Relaxed structures from a DFT study of the etch step (*Si)(*SiF)2SiF + F(g) → (*SiF)2SiF2 + *Si• (F• breaking the Si-Si back bond) on Si(110), with one F on each top Si atom

They can include metastable forms and reference structures, such as a clean host or a free molecule. Learned potentials proposed many of the starting structures, and made any amorphous part.

A slab (F12H12Si60), relaxed in r2SCAN+rVV10 with the first 24 atoms held:
84
Lattice="11.531 0 0 0 10.8715 0 0 0 25" pbc="T T F"
H 0 0.874 6
H 3.844 0.874 6
H 7.687 0.874 6
H 1.922 3.203 6
H 5.766 3.203 6
H 9.609 3.203 6
H 0 6.309 6
H 3.844 6.309 6
H 7.687 6.309 6
H 1.922 8.639 6
H 5.766 8.639 6
H 9.609 8.639 6
Si 0 0 7.214
Si 3.844 0 7.214
Si 7.687 0 7.214
Si 1.922 4.077 7.214
Si 5.766 4.077 7.214
Si 9.609 4.077 7.214
Si 0 5.436 7.214
Si 3.844 5.436 7.214
Si 7.687 5.436 7.214
Si 1.922 9.513 7.214
Si 5.766 9.513 7.214
Si 9.609 9.513 7.214
Si -0.001 1.361 9.127
Si 3.845 1.359 9.127
Si 7.689 1.358 9.128
Si 1.922 2.719 9.127
Si 5.766 2.717 9.127
Si 9.61 2.718 9.128
Si 0.001 6.794 9.128
Si 3.842 6.794 9.128
Si 7.686 6.795 9.128
Si 1.922 8.153 9.128
Si 5.766 8.153 9.128
Si 9.61 8.153 9.127
Si 1.923 4.078 11.046
Si 5.765 4.078 11.045
Si 9.609 4.079 11.045
Si 0.001 5.432 11.046
Si 3.844 5.435 11.046
Si 7.687 5.433 11.045
Si 1.922 9.514 11.045
Si 5.766 9.514 11.045
Si 9.611 9.512 11.044
Si 0.001 10.869 11.044
Si 3.845 10.869 11.046
Si 7.689 10.869 11.046
Si 0 1.355 12.964
Si 3.846 1.352 12.969
Si 7.687 1.353 12.967
Si 1.923 2.722 12.967
Si 5.766 2.722 12.965
Si 9.609 2.722 12.966
Si 0.002 6.788 12.967
Si 3.845 6.791 12.967
Si 7.687 6.789 12.966
Si 1.923 8.158 12.966
Si 5.767 8.16 12.967
Si 9.611 8.156 12.965
Si 1.923 4.082 14.895
Si 5.764 4.083 14.893
Si 9.608 4.082 14.896
Si 0 5.428 14.896
Si 3.844 5.43 14.896
Si 7.687 5.428 14.894
Si 1.923 9.518 14.895
Si 5.766 9.518 14.899
Si 9.611 9.517 14.893
Si 0.001 10.865 14.89
Si 3.845 10.864 14.901
Si 7.689 10.862 14.895
F 3.841 0.944 16.191
F 7.696 0.943 16.185
F 11.53 0.947 16.179
F 1.927 3.129 16.184
F 5.766 3.125 16.179
F 9.607 3.13 16.186
F 0.003 6.377 16.187
F 3.845 6.383 16.186
F 7.688 6.38 16.184
F 1.913 8.564 16.183
F 5.764 8.561 16.186
F 9.613 8.563 16.181

A slab (F13H12Si60, net moment 1 μB), relaxed in r2SCAN+rVV10 with the first 24 atoms held:
85
Lattice="11.531 0 0 0 10.8715 0 0 0 25" pbc="T T F"
H 0 0.874 6
H 3.844 0.874 6
H 7.687 0.874 6
H 1.922 3.203 6
H 5.766 3.203 6
H 9.609 3.203 6
H 0 6.309 6
H 3.844 6.309 6
H 7.687 6.309 6
H 1.922 8.639 6
H 5.766 8.639 6
H 9.609 8.639 6
Si 0 0 7.214
Si 3.844 0 7.214
Si 7.687 0 7.214
Si 1.922 4.077 7.214
Si 5.766 4.077 7.214
Si 9.609 4.077 7.214
Si 0 5.436 7.214
Si 3.844 5.436 7.214
Si 7.687 5.436 7.214
Si 1.922 9.513 7.214
Si 5.766 9.513 7.214
Si 9.609 9.513 7.214
Si 0.004 1.362 9.123
Si 3.838 1.357 9.127
Si 7.691 1.361 9.126
Si 1.924 2.725 9.133
Si 5.763 2.713 9.12
Si 9.612 2.721 9.127
Si 0.003 6.79 9.132
Si 3.84 6.791 9.141
Si 7.685 6.801 9.12
Si 5.761 8.149 9.12
Si 9.614 8.149 9.124
Si 1.919 8.155 9.143
Si 0.002 0.001 11.037
Si 5.765 4.08 11.028
Si 9.603 4.096 11.036
Si 7.682 5.442 11.034
Si 5.762 9.516 11.027
Si 9.622 9.505 11.041
Si 3.829 10.851 11.032
Si 7.694 10.85 11.029
Si 1.927 4.091 11.052
Si 0.005 5.444 11.063
Si 3.848 5.444 11.077
Si 1.91 9.497 11.084
Si 3.825 1.328 12.946
Si 11.508 1.402 12.92
Si 5.756 2.663 12.894
Si 9.574 2.734 12.943
Si 7.695 6.81 12.944
Si 5.777 8.176 12.95
Si 7.689 1.316 12.954
Si 1.931 2.728 12.963
Si 0.024 6.78 13.004
Si 3.875 6.797 13.01
Si 9.63 8.155 12.969
Si 1.934 8.175 13.052
Si 11.471 0.078 14.841
Si 5.784 4.036 14.776
Si 3.833 0.01 14.9
Si 1.946 4.02 14.934
Si 9.571 4.074 14.879
Si 11.529 5.382 14.919
Si 7.66 5.451 14.858
Si 5.735 9.514 14.885
Si 9.604 9.531 14.883
Si 7.663 10.848 14.904
Si 1.856 9.628 14.954
Si 3.605 5.703 15.111
F 2.67 6.85 15.761
F 11.432 1.037 16.126
F 5.692 3.134 16.086
F 5.684 8.518 16.144
F 7.66 0.949 16.177
F 3.895 0.975 16.177
F 1.934 3.03 16.191
F 9.517 3.135 16.176
F 11.474 6.31 16.223
F 7.636 6.378 16.161
F 9.652 8.584 16.176
F 4.696 5.691 16.309
F 1.688 8.999 16.415

A slab (F13H12Si60, net moment 1 μB), relaxed in r2SCAN+rVV10 with the first 24 atoms held:
85
Lattice="11.531 0 0 0 10.8715 0 0 0 25" pbc="T T F"
H 0 0.874 6
H 3.844 0.874 6
H 7.687 0.874 6
H 1.922 3.203 6
H 5.766 3.203 6
H 9.609 3.203 6
H 0 6.31 6
H 3.844 6.31 6
H 7.687 6.31 6
H 1.922 8.639 6
H 5.766 8.639 6
H 9.609 8.639 6
Si 0 0 7.214
Si 3.844 0 7.214
Si 7.687 0 7.214
Si 1.922 4.077 7.214
Si 5.766 4.077 7.214
Si 9.609 4.077 7.214
Si 0 5.436 7.214
Si 3.844 5.436 7.214
Si 7.687 5.436 7.214
Si 1.922 9.513 7.214
Si 5.766 9.513 7.214
Si 9.609 9.513 7.214
Si 0 1.355 9.127
Si 3.841 1.356 9.135
Si 7.69 1.356 9.135
Si 1.921 2.717 9.128
Si 5.766 2.71 9.116
Si 9.61 2.717 9.128
Si 0 6.793 9.13
Si 3.844 6.8 9.127
Si 7.688 6.799 9.127
Si 1.92 8.155 9.134
Si 5.765 8.156 9.125
Si 9.611 8.155 9.134
Si 1.927 4.085 11.04
Si 5.765 4.088 11.019
Si 9.603 4.085 11.04
Si 3.844 5.44 11.043
Si 7.687 5.44 11.043
Si 5.765 9.518 11.04
Si 0 10.861 11.041
Si 0 5.435 11.052
Si 1.92 9.501 11.066
Si 9.611 9.501 11.066
Si 3.839 10.865 11.055
Si 7.692 10.864 11.055
Si 0 1.393 12.922
Si 5.765 2.664 12.858
Si 5.765 8.157 12.949
Si 3.842 1.342 12.991
Si 7.688 1.343 12.99
Si 1.935 2.729 12.954
Si 9.595 2.729 12.954
Si 0 6.779 12.984
Si 3.854 6.778 12.974
Si 7.676 6.777 12.975
Si 1.925 8.148 13.001
Si 9.605 8.147 13.001
Si -0.001 0.062 14.838
Si 1.939 4.062 14.891
Si 9.592 4.062 14.891
Si 0 5.396 14.902
Si 5.765 9.487 14.89
Si 1.888 9.556 14.908
Si 9.641 9.556 14.908
Si 3.85 10.846 14.927
Si 7.68 10.846 14.926
Si 3.759 5.545 14.99
Si 7.771 5.544 14.99
F 5.765 3.025 15.798
Si 5.765 4.623 15.837
F 0 1.011 16.131
F 3.401 6.662 16.093
F 8.129 6.661 16.094
F 5.766 8.46 16.129
F 3.867 0.906 16.23
F 7.664 0.907 16.229
F 1.961 3.096 16.171
F 9.57 3.097 16.171
F 11.53 6.342 16.195
F 1.756 8.717 16.263
F 9.774 8.717 16.263
F 5.765 5.009 17.375
